Relaxed structures from a DFT study of O at the Σ13 (431)[-111] symmetric tilt grain boundary in bcc Mo

They can include metastable forms and reference structures, such as a clean host or a free molecule. Learned potentials proposed many of the starting structures, and made any amorphous part.

A periodic cell (Mo160O), relaxed in r2SCAN with the first 24 atoms held:
161
Lattice="10.9146 0 0 -4.5478 9.2756 0 0 0 25.2111" pbc="T T T"
Mo 1.447 1.663 0.618
Mo 4.175 1.663 0.618
Mo 6.904 1.663 0.618
Mo 9.633 1.663 0.618
Mo -2.049 4.208 0.898
Mo 0.68 4.208 0.898
Mo 3.409 4.208 0.898
Mo 6.138 4.208 0.898
Mo -2.865 6.838 1.715
Mo -0.137 6.838 1.715
Mo 2.592 6.838 1.715
Mo 5.321 6.838 1.715
Mo -0.591 2.2 23.496
Mo 2.138 2.2 23.496
Mo 4.866 2.2 23.496
Mo 7.595 2.2 23.496
Mo -4.323 8.845 24.313
Mo -1.594 8.845 24.313
Mo 1.135 8.845 24.313
Mo 3.864 8.845 24.313
Mo -0.827 6.301 24.593
Mo 1.902 6.301 24.593
Mo 4.63 6.301 24.593
Mo 7.359 6.301 24.593
Mo -3.89 9.244 2.327
Mo -1.159 9.242 2.329
Mo 1.569 9.243 2.328
Mo 4.297 9.244 2.327
Mo -0.259 2.518 2.942
Mo 2.471 2.517 2.937
Mo 5.199 2.516 2.939
Mo 7.928 2.516 2.938
Mo -1.117 4.98 3.452
Mo 1.614 4.977 3.454
Mo 4.342 4.977 3.452
Mo 7.072 4.975 3.452
Mo -2.047 7.481 4.154
Mo 0.683 7.479 4.158
Mo 3.412 7.481 4.157
Mo 6.139 7.48 4.155
Mo 1.593 0.705 4.771
Mo 4.324 0.705 4.774
Mo 7.049 0.709 4.776
Mo 9.777 0.712 4.775
Mo 0.67 3.213 5.362
Mo 3.405 3.205 5.368
Mo 6.136 3.209 5.363
Mo 8.859 3.213 5.37
Mo -0.201 5.699 5.963
Mo 2.523 5.695 5.965
Mo 5.256 5.698 5.956
Mo 7.981 5.704 5.961
Mo -3.867 8.219 6.635
Mo -1.132 8.201 6.647
Mo 1.602 8.209 6.632
Mo 4.322 8.216 6.633
Mo -0.203 1.42 7.228
Mo 2.517 1.433 7.214
Mo 5.263 1.401 7.249
Mo 7.989 1.42 7.234
Mo -1.119 3.922 7.808
Mo 1.61 3.91 7.805
Mo 4.372 3.897 7.795
Mo 7.074 3.911 7.819
Mo -2.039 6.427 8.433
Mo 3.482 6.41 8.412
Mo 6.159 6.435 8.427
Mo 0.753 6.432 8.471
Mo -2.976 8.948 9.147
Mo -0.315 8.973 9.107
Mo 2.544 8.922 9.205
Mo 5.214 8.947 9.168
Mo 0.747 2.11 9.672
Mo 3.476 2.098 9.689
Mo 6.214 2.093 9.692
Mo 8.922 2.116 9.671
O 1.03 7.813 10.07
Mo -0.209 4.614 10.228
Mo 2.675 4.587 10.166
Mo 5.33 4.669 10.251
Mo 8.001 4.68 10.25
Mo 4.186 7.035 10.883
Mo -1.4 7.062 10.927
Mo 6.911 7.098 10.88
Mo 1.258 6.303 11.402
Mo -0.147 0.487 11.772
Mo 2.565 0.477 11.791
Mo 8.072 0.525 11.855
Mo 5.338 0.596 12.044
Mo -0.996 2.994 11.997
Mo 4.497 3.017 12.006
Mo 7.227 3.035 12.004
Mo 1.741 3.093 11.997
Mo -0.65 7.55 13.247
Mo -3.338 7.573 13.23
Mo 2.147 7.631 13.222
Mo 4.867 7.582 13.207
Mo 0.153 5.035 13.605
Mo 2.941 5.036 13.573
Mo 5.628 5.036 13.557
Mo 8.349 5.03 13.567
Mo 1.025 2.422 14.311
Mo 3.74 2.416 14.319
Mo 6.477 2.431 14.321
Mo 9.202 2.422 14.328
Mo 2.01 0.016 14.931
Mo 4.739 0.019 14.923
Mo 7.476 0.019 14.921
Mo 10.198 0.017 14.918
Mo 6.576 6.749 15.566
Mo -1.613 6.752 15.577
Mo 1.123 6.752 15.559
Mo 3.851 6.753 15.555
Mo -0.735 4.273 16.099
Mo 1.992 4.278 16.09
Mo 4.726 4.28 16.083
Mo 7.451 4.283 16.087
Mo 0.189 1.775 16.771
Mo 2.92 1.78 16.77
Mo 5.645 1.777 16.766
Mo 8.373 1.78 16.771
Mo -3.449 8.56 17.386
Mo -0.717 8.554 17.388
Mo 2.013 8.559 17.387
Mo 4.74 8.56 17.383
Mo -2.521 6.054 17.997
Mo 0.21 6.053 18
Mo 2.94 6.054 17.989
Mo 5.666 6.053 17.993
Mo -1.63 3.567 18.583
Mo 1.102 3.564 18.587
Mo 3.827 3.563 18.586
Mo 6.553 3.563 18.585
Mo 2.032 1.056 19.249
Mo 4.761 1.055 19.248
Mo 7.49 1.055 19.248
Mo 10.217 1.057 19.248
Mo -1.634 7.847 19.839
Mo 1.098 7.846 19.841
Mo 3.825 7.846 19.841
Mo 6.551 7.847 19.841
Mo -0.708 5.343 20.444
Mo 2.021 5.343 20.444
Mo 4.748 5.343 20.443
Mo 7.477 5.342 20.445
Mo 0.211 2.84 21.056
Mo 2.941 2.838 21.056
Mo 5.668 2.838 21.057
Mo 8.397 2.839 21.058
Mo 1.141 0.335 21.759
Mo 3.87 0.334 21.761
Mo 6.598 0.335 21.759
Mo 9.327 0.335 21.761
Mo -2.548 7.154 22.273
Mo 0.18 7.152 22.271
Mo 2.909 7.153 22.272
Mo 5.638 7.154 22.271
Mo -1.624 4.604 22.887
Mo 1.105 4.605 22.887
Mo 3.833 4.605 22.885
Mo 6.562 4.606 22.887

A periodic cell (Mo160O), relaxed in r2SCAN with the first 24 atoms held:
161
Lattice="10.9146 0 0 -4.5478 9.2756 0 0 0 25.2111" pbc="T T T"
Mo 1.447 1.663 0.618
Mo 4.175 1.663 0.618
Mo 6.904 1.663 0.618
Mo 9.633 1.663 0.618
Mo -2.049 4.208 0.898
Mo 0.68 4.208 0.898
Mo 3.409 4.208 0.898
Mo 6.138 4.208 0.898
Mo -2.865 6.838 1.715
Mo -0.137 6.838 1.715
Mo 2.592 6.838 1.715
Mo 5.321 6.838 1.715
Mo -0.591 2.2 23.496
Mo 2.138 2.2 23.496
Mo 4.866 2.2 23.496
Mo 7.595 2.2 23.496
Mo -4.323 8.845 24.313
Mo -1.594 8.845 24.313
Mo 1.135 8.845 24.313
Mo 3.864 8.845 24.313
Mo -0.827 6.301 24.593
Mo 1.902 6.301 24.593
Mo 4.63 6.301 24.593
Mo 7.359 6.301 24.593
Mo -3.893 9.251 2.326
Mo -1.166 9.252 2.327
Mo 1.562 9.252 2.326
Mo 4.291 9.251 2.328
Mo -0.263 2.53 2.937
Mo 2.464 2.537 2.94
Mo 5.194 2.536 2.94
Mo 7.923 2.534 2.937
Mo -1.115 4.992 3.454
Mo 1.611 4.995 3.456
Mo 4.337 4.996 3.454
Mo 7.068 4.994 3.456
Mo -2.048 7.503 4.154
Mo 0.678 7.504 4.155
Mo 3.406 7.503 4.152
Mo 6.135 7.503 4.153
Mo 1.587 0.741 4.766
Mo 4.311 0.744 4.77
Mo 7.043 0.74 4.768
Mo 9.773 0.739 4.764
Mo 3.389 3.248 5.375
Mo 6.12 3.249 5.371
Mo 8.856 3.242 5.366
Mo 0.67 3.252 5.372
Mo -0.208 5.734 5.96
Mo 2.512 5.73 5.973
Mo 5.244 5.737 5.961
Mo 7.979 5.734 5.958
Mo -3.875 8.246 6.621
Mo 4.3 8.24 6.624
Mo -1.152 8.261 6.627
Mo 1.576 8.266 6.621
Mo -0.209 1.459 7.215
Mo 2.51 1.48 7.225
Mo 5.237 1.484 7.224
Mo 7.97 1.468 7.219
Mo -1.122 3.967 7.826
Mo 4.358 3.995 7.823
Mo 7.079 3.966 7.809
Mo 1.613 4.007 7.851
Mo -2.033 6.469 8.422
Mo 0.678 6.526 8.408
Mo 3.39 6.463 8.44
Mo 6.158 6.481 8.423
Mo -2.972 8.975 9.144
Mo -0.28 9.048 9.126
Mo 2.476 9.027 9.113
Mo 5.205 8.974 9.107
Mo 0.641 2.043 9.666
Mo 3.456 2.223 9.685
Mo 6.164 2.174 9.666
Mo 8.908 2.163 9.66
O 1.809 3.765 9.943
Mo 5.323 4.725 10.238
Mo 8.024 4.704 10.253
Mo -0.134 4.768 10.272
Mo 4.27 7.238 10.798
Mo 1.414 7.305 10.811
Mo -1.256 7.112 10.854
Mo 6.974 7.119 10.859
Mo 2.793 5.154 11.202
Mo 7.975 0.465 11.738
Mo 2.527 0.445 11.794
Mo 10.663 0.44 11.761
Mo 5.227 0.482 11.77
Mo 1.737 2.902 12.009
Mo -1.003 2.999 11.979
Mo 4.497 3.025 12.021
Mo 7.206 3.013 11.986
Mo 2.173 7.442 13.171
Mo -3.306 7.538 13.226
Mo -0.548 7.502 13.211
Mo 4.884 7.494 13.217
Mo 0.206 4.976 13.552
Mo 5.649 4.987 13.579
Mo 8.377 4.998 13.557
Mo 2.921 4.897 13.775
Mo 1.014 2.345 14.316
Mo 3.761 2.34 14.332
Mo 6.486 2.366 14.313
Mo 9.211 2.364 14.301
Mo -2.511 9.222 14.926
Mo 0.228 9.218 14.912
Mo 2.937 9.225 14.894
Mo 5.66 9.225 14.915
Mo -1.587 6.69 15.56
Mo 1.136 6.693 15.577
Mo 3.869 6.703 15.588
Mo 6.594 6.693 15.564
Mo -0.725 4.222 16.075
Mo 1.991 4.208 16.14
Mo 4.757 4.216 16.124
Mo 7.468 4.229 16.078
Mo 0.192 1.719 16.778
Mo 2.927 1.718 16.773
Mo 5.663 1.723 16.763
Mo 8.384 1.725 16.757
Mo -3.437 8.509 17.383
Mo -0.704 8.51 17.383
Mo 2.025 8.513 17.381
Mo 4.748 8.512 17.383
Mo -2.504 6.01 17.99
Mo 0.219 6.015 17.998
Mo 2.951 6.01 18.006
Mo 5.685 6.01 18
Mo -1.625 3.524 18.582
Mo 1.104 3.521 18.59
Mo 3.841 3.519 18.595
Mo 6.57 3.52 18.59
Mo 4.769 1.019 19.249
Mo 7.497 1.02 19.246
Mo 10.224 1.018 19.246
Mo 2.042 1.016 19.253
Mo -1.627 7.815 19.84
Mo 1.102 7.815 19.841
Mo 3.831 7.817 19.842
Mo 6.559 7.814 19.84
Mo -0.703 5.314 20.445
Mo 2.027 5.314 20.447
Mo 4.756 5.314 20.447
Mo 7.486 5.314 20.446
Mo 0.215 2.815 21.055
Mo 2.945 2.815 21.06
Mo 5.676 2.815 21.059
Mo 8.405 2.814 21.056
Mo 1.143 0.317 21.762
Mo 3.874 0.317 21.764
Mo 6.602 0.318 21.763
Mo 9.329 0.318 21.762
Mo -2.544 7.137 22.271
Mo 0.184 7.137 22.271
Mo 2.912 7.138 22.272
Mo 5.642 7.137 22.271
Mo -1.618 4.595 22.888
Mo 1.109 4.596 22.89
Mo 3.838 4.595 22.889
Mo 6.568 4.595 22.886

A periodic cell (Mo160O), relaxed in r2SCAN with the first 24 atoms held:
161
Lattice="10.9146 0 0 -4.5478 9.2756 0 0 0 25.2111" pbc="T T T"
Mo 1.447 1.663 0.618
Mo 4.175 1.663 0.618
Mo 6.904 1.663 0.618
Mo 9.633 1.663 0.618
Mo -2.049 4.208 0.898
Mo 0.68 4.208 0.898
Mo 3.409 4.208 0.898
Mo 6.138 4.208 0.898
Mo -2.865 6.838 1.715
Mo -0.137 6.838 1.715
Mo 2.592 6.838 1.715
Mo 5.321 6.838 1.715
Mo -0.591 2.2 23.496
Mo 2.138 2.2 23.496
Mo 4.866 2.2 23.496
Mo 7.595 2.2 23.496
Mo -4.323 8.845 24.313
Mo -1.594 8.845 24.313
Mo 1.135 8.845 24.313
Mo 3.864 8.845 24.313
Mo -0.827 6.301 24.593
Mo 1.902 6.301 24.593
Mo 4.63 6.301 24.593
Mo 7.359 6.301 24.593
Mo -3.891 9.244 2.323
Mo -1.162 9.244 2.323
Mo 1.563 9.247 2.325
Mo 4.294 9.246 2.325
Mo -0.266 2.52 2.939
Mo 2.465 2.521 2.936
Mo 5.194 2.524 2.937
Mo 7.919 2.525 2.937
Mo 1.607 4.98 3.447
Mo -1.123 4.982 3.45
Mo 4.336 4.983 3.452
Mo 7.063 4.985 3.452
Mo 3.404 7.488 4.148
Mo 6.134 7.489 4.15
Mo -2.049 7.489 4.15
Mo 0.679 7.487 4.154
Mo 1.59 0.718 4.76
Mo 4.318 0.719 4.769
Mo 7.039 0.721 4.768
Mo 9.768 0.721 4.76
Mo 0.657 3.222 5.358
Mo 3.395 3.218 5.365
Mo 6.118 3.228 5.371
Mo 8.842 3.228 5.366
Mo -0.217 5.713 5.955
Mo 2.518 5.712 5.957
Mo 5.24 5.714 5.964
Mo 7.968 5.715 5.962
Mo -3.869 8.227 6.614
Mo -1.14 8.225 6.628
Mo 1.582 8.225 6.632
Mo 4.3 8.23 6.608
Mo -0.211 1.444 7.197
Mo 2.52 1.428 7.222
Mo 5.251 1.437 7.23
Mo 7.963 1.454 7.223
Mo -1.142 3.941 7.825
Mo 1.581 3.917 7.788
Mo 4.339 3.929 7.82
Mo 7.045 3.953 7.835
Mo 0.676 6.443 8.421
Mo -2.032 6.453 8.429
Mo 3.426 6.461 8.399
Mo 6.171 6.485 8.418
Mo -2.949 8.96 9.142
Mo 2.471 8.985 9.144
Mo 5.238 9.016 9.075
Mo -0.22 8.941 9.156
Mo 0.667 2.065 9.671
Mo 3.458 2.103 9.673
Mo 6.177 2.146 9.688
Mo 8.898 2.159 9.672
Mo 2.376 4.431 10.143
Mo -0.213 4.688 10.256
Mo 5.257 4.742 10.281
Mo 7.975 4.713 10.264
O 3.479 5.97 10.49
Mo -1.194 7.112 10.876
Mo 1.516 7.095 10.894
Mo 6.994 7.153 10.862
Mo 4.435 7.581 10.91
Mo 2.542 0.453 11.751
Mo 5.264 0.466 11.759
Mo 7.977 0.542 11.811
Mo -0.11 0.543 11.882
Mo -0.998 3.02 11.999
Mo 1.742 3.012 12.03
Mo 4.462 3.018 12.002
Mo 7.179 3.058 11.997
Mo -3.285 7.554 13.23
Mo -0.543 7.568 13.225
Mo 2.154 7.557 13.243
Mo 4.88 7.494 13.281
Mo 0.196 5.026 13.566
Mo 5.649 4.987 13.627
Mo 8.394 5.031 13.568
Mo 2.92 4.996 13.68
Mo 1.015 2.391 14.334
Mo 3.756 2.394 14.338
Mo 6.491 2.405 14.327
Mo 9.21 2.401 14.315
Mo -2.515 9.266 14.924
Mo 0.221 9.275 14.934
Mo 2.952 9.272 14.936
Mo 5.669 9.261 14.933
Mo -1.584 6.733 15.571
Mo 1.133 6.741 15.585
Mo 3.862 6.726 15.599
Mo 6.608 6.725 15.58
Mo -0.721 4.264 16.087
Mo 2.005 4.262 16.092
Mo 4.748 4.254 16.114
Mo 7.476 4.262 16.095
Mo 0.203 1.763 16.772
Mo 2.932 1.76 16.777
Mo 5.663 1.761 16.778
Mo 8.391 1.762 16.773
Mo -3.43 8.543 17.388
Mo -0.705 8.544 17.391
Mo 2.025 8.544 17.399
Mo 4.757 8.542 17.395
Mo -2.501 6.039 18.002
Mo 0.224 6.037 18.003
Mo 2.953 6.037 18.007
Mo 5.687 6.037 18.006
Mo 1.107 3.549 18.591
Mo 3.835 3.549 18.594
Mo 6.571 3.549 18.595
Mo -1.619 3.55 18.591
Mo 2.041 1.042 19.253
Mo 4.771 1.044 19.255
Mo 7.499 1.044 19.255
Mo 10.227 1.043 19.254
Mo -1.624 7.836 19.845
Mo 1.103 7.836 19.846
Mo 3.834 7.836 19.848
Mo 6.563 7.837 19.848
Mo -0.7 5.332 20.45
Mo 2.028 5.333 20.452
Mo 4.758 5.332 20.45
Mo 7.487 5.333 20.451
Mo 0.219 2.831 21.059
Mo 2.947 2.832 21.061
Mo 5.675 2.831 21.061
Mo 8.404 2.831 21.061
Mo 1.147 0.33 21.764
Mo 3.875 0.33 21.763
Mo 6.604 0.329 21.764
Mo 9.334 0.33 21.763
Mo -2.543 7.148 22.275
Mo 0.184 7.148 22.275
Mo 2.914 7.148 22.274
Mo 5.643 7.147 22.275
Mo -1.618 4.6 22.89
Mo 1.109 4.601 22.89
Mo 3.838 4.601 22.891
Mo 6.567 4.601 22.89

A periodic cell (Mo160O), relaxed in r2SCAN with the first 24 atoms held:
161
Lattice="10.9146 0 0 -4.5478 9.2756 0 0 0 25.2111" pbc="T T T"
Mo 1.447 1.663 0.618
Mo 4.175 1.663 0.618
Mo 6.904 1.663 0.618
Mo 9.633 1.663 0.618
Mo -2.049 4.208 0.898
Mo 0.68 4.208 0.898
Mo 3.409 4.208 0.898
Mo 6.138 4.208 0.898
Mo -2.865 6.838 1.715
Mo -0.137 6.838 1.715
Mo 2.592 6.838 1.715
Mo 5.321 6.838 1.715
Mo -0.591 2.2 23.496
Mo 2.138 2.2 23.496
Mo 4.866 2.2 23.496
Mo 7.595 2.2 23.496
Mo -4.323 8.845 24.313
Mo -1.594 8.845 24.313
Mo 1.135 8.845 24.313
Mo 3.864 8.845 24.313
Mo -0.827 6.301 24.593
Mo 1.902 6.301 24.593
Mo 4.63 6.301 24.593
Mo 7.359 6.301 24.593
Mo -3.899 9.242 2.324
Mo -1.17 9.243 2.321
Mo 1.559 9.242 2.322
Mo 4.287 9.242 2.322
Mo -0.277 2.518 2.936
Mo 2.454 2.515 2.934
Mo 5.183 2.516 2.936
Mo 7.911 2.514 2.939
Mo -1.136 4.971 3.446
Mo 1.597 4.973 3.445
Mo 4.326 4.972 3.45
Mo 7.052 4.971 3.45
Mo -2.067 7.474 4.149
Mo 0.661 7.477 4.146
Mo 3.395 7.475 4.146
Mo 6.122 7.473 4.148
Mo 1.561 0.707 4.755
Mo 4.294 0.706 4.761
Mo 7.021 0.706 4.762
Mo 9.75 0.702 4.764
Mo 0.639 3.203 5.358
Mo 3.372 3.206 5.364
Mo 6.098 3.205 5.372
Mo 8.823 3.205 5.369
Mo -0.247 5.69 5.947
Mo 2.488 5.695 5.948
Mo 5.221 5.689 5.96
Mo 7.941 5.691 5.961
Mo -3.902 8.201 6.621
Mo -1.193 8.213 6.604
Mo 1.553 8.204 6.608
Mo 4.293 8.203 6.612
Mo -0.234 1.412 7.214
Mo 2.492 1.411 7.213
Mo 5.213 1.414 7.226
Mo 7.947 1.413 7.219
Mo -1.175 3.912 7.821
Mo 1.555 3.919 7.806
Mo 4.304 3.916 7.814
Mo 7.016 3.907 7.837
Mo -2.089 6.409 8.429
Mo 0.602 6.45 8.377
Mo 3.392 6.429 8.409
Mo 6.113 6.406 8.443
Mo -3.007 8.91 9.141
Mo -0.288 8.903 9.09
Mo 2.473 8.905 9.094
Mo 5.197 8.906 9.129
Mo 0.672 2.094 9.641
Mo 3.409 2.066 9.672
Mo 6.168 2.063 9.674
Mo 8.88 2.086 9.653
Mo 2.33 4.804 10.113
Mo -0.27 4.647 10.267
Mo 5.24 4.605 10.311
Mo 7.936 4.628 10.288
Mo 1.46 7.061 10.844
Mo -1.273 7.028 10.877
Mo 6.923 7.031 10.896
Mo 4.223 7.057 10.869
O 3.55 3.598 11.087
Mo 5.235 0.216 11.576
Mo 2.455 0.342 11.706
Mo 7.985 0.356 11.677
Mo 10.679 0.397 11.705
Mo -0.976 2.926 12.006
Mo 1.732 2.904 11.98
Mo 7.259 2.899 12.036
Mo 4.712 2.554 12.263
Mo -3.261 7.597 13.229
Mo -0.522 7.571 13.213
Mo 2.219 7.559 13.221
Mo 4.934 7.572 13.223
Mo 0.247 5.043 13.52
Mo -2.467 5.058 13.509
Mo 5.731 5.058 13.539
Mo 2.992 5.042 13.613
Mo 1.043 2.422 14.318
Mo 9.274 2.429 14.359
Mo 6.584 2.485 14.426
Mo 3.758 2.483 14.476
Mo 7.546 0.021 14.94
Mo 4.816 0.059 14.881
Mo 2.092 0.024 14.95
Mo 10.265 0.014 14.951
Mo 3.909 6.746 15.56
Mo -1.537 6.763 15.553
Mo 1.174 6.766 15.556
Mo 6.642 6.751 15.562
Mo -0.683 4.297 16.08
Mo 2.023 4.317 16.1
Mo 4.782 4.308 16.133
Mo 7.517 4.303 16.103
Mo 0.24 1.788 16.795
Mo 2.952 1.785 16.819
Mo 5.696 1.795 16.797
Mo 8.441 1.785 16.804
Mo -3.395 8.563 17.392
Mo -0.661 8.569 17.384
Mo 2.058 8.572 17.377
Mo 4.792 8.565 17.393
Mo -2.47 6.066 17.997
Mo 0.252 6.071 17.997
Mo 2.978 6.071 18.001
Mo 5.713 6.068 18.001
Mo -1.593 3.576 18.595
Mo 1.129 3.579 18.596
Mo 3.861 3.58 18.602
Mo 6.598 3.574 18.601
Mo 2.067 1.059 19.264
Mo 4.798 1.06 19.261
Mo 7.524 1.062 19.257
Mo 10.256 1.06 19.257
Mo -1.602 7.852 19.844
Mo 1.125 7.853 19.844
Mo 3.852 7.854 19.844
Mo 6.583 7.852 19.847
Mo 2.044 5.35 20.45
Mo 4.775 5.35 20.45
Mo -0.683 5.35 20.45
Mo 7.506 5.35 20.451
Mo 0.232 2.844 21.062
Mo 2.96 2.844 21.064
Mo 5.689 2.845 21.065
Mo 8.42 2.843 21.062
Mo 1.159 0.337 21.763
Mo 3.888 0.338 21.764
Mo 6.617 0.339 21.766
Mo 9.344 0.337 21.765
Mo -2.533 7.155 22.276
Mo 0.195 7.156 22.273
Mo 2.923 7.156 22.275
Mo 5.652 7.156 22.276
Mo -1.612 4.605 22.892
Mo 1.115 4.605 22.891
Mo 3.843 4.605 22.891
Mo 6.573 4.605 22.89

A periodic cell (Mo160O), relaxed in r2SCAN with the first 24 atoms held:
161
Lattice="10.9146 0 0 -4.5478 9.2756 0 0 0 25.2111" pbc="T T T"
Mo 1.447 1.663 0.618
Mo 4.175 1.663 0.618
Mo 6.904 1.663 0.618
Mo 9.633 1.663 0.618
Mo -2.049 4.208 0.898
Mo 0.68 4.208 0.898
Mo 3.409 4.208 0.898
Mo 6.138 4.208 0.898
Mo -2.865 6.838 1.715
Mo -0.137 6.838 1.715
Mo 2.592 6.838 1.715
Mo 5.321 6.838 1.715
Mo -0.591 2.2 23.496
Mo 2.138 2.2 23.496
Mo 4.866 2.2 23.496
Mo 7.595 2.2 23.496
Mo -4.323 8.845 24.313
Mo -1.594 8.845 24.313
Mo 1.135 8.845 24.313
Mo 3.864 8.845 24.313
Mo -0.827 6.301 24.593
Mo 1.902 6.301 24.593
Mo 4.63 6.301 24.593
Mo 7.359 6.301 24.593
Mo -3.883 9.239 2.325
Mo -1.157 9.24 2.33
Mo 1.57 9.241 2.326
Mo 4.3 9.242 2.324
Mo -0.255 2.512 2.942
Mo 2.473 2.509 2.938
Mo 5.202 2.509 2.939
Mo 7.931 2.511 2.936
Mo 1.614 4.971 3.448
Mo 4.345 4.969 3.446
Mo 7.082 4.969 3.438
Mo -1.113 4.971 3.45
Mo 3.415 7.478 4.148
Mo 6.148 7.478 4.149
Mo -2.038 7.473 4.162
Mo 0.684 7.473 4.16
Mo 1.597 0.702 4.774
Mo 4.327 0.696 4.78
Mo 7.054 0.702 4.776
Mo 9.782 0.709 4.771
Mo 0.677 3.204 5.37
Mo 3.408 3.195 5.368
Mo 6.144 3.194 5.363
Mo 8.864 3.212 5.369
Mo 2.526 5.685 5.948
Mo 5.285 5.677 5.915
Mo -0.199 5.7 5.98
Mo 7.986 5.694 5.956
Mo -3.86 8.209 6.632
Mo -1.136 8.203 6.648
Mo 1.591 8.204 6.638
Mo 4.329 8.209 6.619
Mo -0.203 1.418 7.228
Mo 2.537 1.408 7.24
Mo 5.26 1.397 7.246
Mo 7.977 1.407 7.242
Mo -1.128 3.912 7.815
Mo 1.604 3.905 7.813
Mo 4.37 3.891 7.79
Mo 7.069 3.911 7.818
Mo 3.539 6.377 8.278
Mo -2.031 6.425 8.439
Mo 6.166 6.426 8.419
Mo 0.676 6.452 8.469
Mo -2.982 8.948 9.156
Mo -0.254 8.919 9.223
Mo 2.493 8.937 9.206
Mo 5.221 8.943 9.153
Mo 0.725 2.116 9.674
Mo 3.454 2.114 9.679
Mo 6.192 2.097 9.678
Mo 8.907 2.111 9.669
O 2.346 6.925 9.866
Mo 2.651 4.6 10.194
Mo 5.295 4.666 10.25
Mo -0.235 4.627 10.253
Mo 7.975 4.677 10.264
Mo -1.369 7.101 10.915
Mo 4.21 7.093 10.886
Mo 6.892 7.09 10.896
Mo 1.103 6.442 11.428
Mo -0.191 0.475 11.749
Mo 5.24 0.444 11.778
Mo 2.506 0.47 11.773
Mo 7.99 0.523 11.815
Mo -1.028 2.979 12.004
Mo 4.469 2.998 11.99
Mo 7.176 3.007 12.002
Mo 1.724 3.104 11.985
Mo -3.363 7.595 13.242
Mo 4.848 7.602 13.215
Mo 2.118 7.668 13.241
Mo -0.676 7.597 13.281
Mo 5.602 5.045 13.534
Mo 2.91 5.058 13.548
Mo 0.127 5.043 13.611
Mo 8.336 5.048 13.552
Mo 1.001 2.433 14.312
Mo 3.718 2.432 14.317
Mo 6.454 2.435 14.328
Mo 9.183 2.428 14.339
Mo 1.991 0.033 14.947
Mo 4.729 0.035 14.948
Mo 10.19 0.03 14.938
Mo 7.473 0.031 14.952
Mo -1.633 6.761 15.59
Mo 1.112 6.76 15.569
Mo 3.833 6.759 15.56
Mo 6.559 6.755 15.568
Mo -0.752 4.286 16.098
Mo 1.977 4.288 16.086
Mo 4.706 4.292 16.076
Mo 7.43 4.292 16.077
Mo 0.176 1.785 16.774
Mo 2.906 1.791 16.772
Mo 5.634 1.791 16.773
Mo 8.362 1.79 16.782
Mo -3.458 8.569 17.396
Mo -0.727 8.566 17.393
Mo 2.002 8.566 17.399
Mo 4.733 8.566 17.393
Mo -2.532 6.062 17.999
Mo 0.2 6.058 18.004
Mo 2.93 6.06 17.993
Mo 5.656 6.06 17.992
Mo -1.641 3.574 18.583
Mo 1.092 3.572 18.588
Mo 3.816 3.571 18.586
Mo 6.542 3.572 18.587
Mo 2.023 1.062 19.252
Mo 4.752 1.061 19.253
Mo 7.481 1.061 19.253
Mo 10.209 1.062 19.253
Mo -1.642 7.85 19.845
Mo 3.817 7.85 19.844
Mo 1.088 7.851 19.844
Mo 6.544 7.85 19.845
Mo -0.715 5.347 20.446
Mo 2.014 5.346 20.445
Mo 4.741 5.347 20.445
Mo 7.469 5.346 20.445
Mo 0.204 2.844 21.058
Mo 2.935 2.842 21.058
Mo 5.662 2.843 21.058
Mo 8.391 2.843 21.059
Mo 1.137 0.338 21.762
Mo 3.866 0.338 21.762
Mo 6.594 0.337 21.762
Mo 9.324 0.338 21.763
Mo -2.552 7.156 22.273
Mo 0.177 7.155 22.273
Mo 2.906 7.155 22.273
Mo 5.633 7.155 22.273
Mo -1.629 4.606 22.887
Mo 1.101 4.606 22.887
Mo 3.83 4.605 22.886
Mo 6.557 4.607 22.885
